Relaxed structures: P21212 As2SO6(001) on P42/mnm SnO2(101)

1 cell of As2SO6(001) on 2 of SnO2(101), with [100] along [010]; the film is strained by +3.0% and −0.1% in the plane and +0.0% along its normal. The learned potential PET-MAD placed the film on the substrate, for up to three pairs of terminations. DFT then relaxed up to 6 Å on each side of the interface, with the rest of the substrate held and the rest of the film rigid, and the same atoms of each slab alone.

The strained slab of P21212 As2SO6(001) alone (16 As, 48 O and 8 S atoms), relaxed in r2SCAN+rVV10:
72
Lattice="4.7519 0 0 0 11.4633 0 0 0 30.72" pbc="T T F"
O 2.926 2.762 6.675
O 1.805 4.941 6.677
S 2.378 3.857 7.431
As 3.481 0.401 7.471
As 1.304 7.32 7.465
O 0.379 0.948 7.74
O 4.402 6.79 7.738
O 1.102 9.062 8.289
O 3.688 10.117 8.288
O 1.3 3.356 8.408
O 3.485 4.367 8.372
O 2.031 6.643 8.946
O 2.749 1.071 8.95
As 1.1 1.665 9.232
As 3.681 6.048 9.215
S 0.018 9.59 9.233
O 4.194 8.52 10.02
O 0.593 10.66 10.016
O 2.972 2.778 11.306
O 1.823 4.925 11.3
S 2.4 3.856 12.087
As 1.263 7.371 12.148
As 3.533 0.359 12.163
O 0.451 0.871 12.447
O 4.343 6.855 12.433
O 1.314 3.334 13.022
O 3.493 4.39 13.004
O 1.112 9.071 13.038
O 3.691 10.125 13.056
O 2.821 1.124 13.628
O 1.976 6.61 13.617
As 1.149 1.641 13.92
As 3.643 6.084 13.903
S 0.03 9.593 13.979
O 4.216 8.517 14.758
O 0.595 10.679 14.751
O 2.962 2.772 15.974
O 1.843 4.939 15.974
As 3.533 0.359 16.826
S 2.4 3.856 16.75
As 1.263 7.371 16.811
O 0.451 0.871 17.111
O 4.343 6.855 17.096
O 1.314 3.334 17.686
O 3.493 4.39 17.667
O 1.112 9.071 17.702
O 3.691 10.125 17.719
O 2.821 1.124 18.292
O 1.976 6.61 18.281
As 1.149 1.641 18.584
As 3.643 6.084 18.567
S 0.03 9.593 18.643
O 4.205 8.521 19.422
O 0.616 10.662 19.422
O 2.936 2.777 20.738
O 1.792 4.918 20.732
As 3.464 0.327 21.546
S 2.378 3.858 21.521
As 1.327 7.406 21.532
O 0.362 0.92 21.813
O 4.421 6.83 21.799
O 3.49 4.393 22.421
O 1.125 9.092 22.362
O 3.686 10.099 22.367
O 1.321 3.341 22.498
O 2.748 1.062 23.028
O 2.052 6.659 23.006
As 1.09 1.584 23.3
As 3.707 6.126 23.273
S 0.031 9.594 23.32
O 4.22 8.507 24.07
O 0.593 10.68 24.077
